Relaxed structures from a DFT study of a (100) superlattice of rutile TiO2 and SiO2; 3 and 1 cation planes in turn, stress-free

They can include metastable forms, forms that only their symmetry keeps from distorting, and reference structures, such as a clean host or a free molecule. Many lattices were held, and may come from another functional. Learned potentials proposed many of the starting structures, and made any amorphous part.

A crystal, started in the rutile structure (Ti3SiO8), relaxed in PBEsol with the lattice free:
{"group": "P2/m", "cell": {"a": 4.491, "b": 2.87, "c": 9.047, "beta": 90.55}, "sites": [["O", "2m", 0.2837, 0, 0.6382], ["O", "2m", 0.3062, 0, 0.1619], ["O", "2n", 0.1825, 0.5, 0.41], ["O", "2n", 0.2011, 0.5, 0.9016], ["Si", "1c", 0, 0, 0.5], ["Ti", "1a", 0, 0, 0], ["Ti", "2n", 0.498, 0.5, 0.262]]}

A crystal, started in the rutile structure (Ti3SiO8), relaxed in r2SCAN+rVV10 with the lattice free:
{"group": "P2/m", "cell": {"a": 4.476, "b": 2.878, "c": 9.025, "beta": 90.61}, "sites": [["O", "2m", 0.2823, 0, 0.6377], ["O", "2m", 0.3059, 0, 0.1623], ["O", "2n", 0.1827, 0.5, 0.4103], ["O", "2n", 0.2015, 0.5, 0.9015], ["Si", "1c", 0, 0, 0.5], ["Ti", "1a", 0, 0, 0], ["Ti", "2n", 0.4985, 0.5, 0.2624]]}

A crystal, started in the rutile structure (Ti3SiO8), relaxed in LDA with the lattice free:
{"group": "P2/m", "cell": {"a": 4.452, "b": 2.851, "c": 8.974, "beta": 90.52}, "sites": [["O", "2m", 0.2841, 0, 0.6383], ["O", "2m", 0.3043, 0, 0.1617], ["O", "2n", 0.1827, 0.5, 0.4098], ["O", "2n", 0.2026, 0.5, 0.9017], ["Si", "1c", 0, 0, 0.5], ["Ti", "1a", 0, 0, 0], ["Ti", "2n", 0.498, 0.5, 0.2616]]}
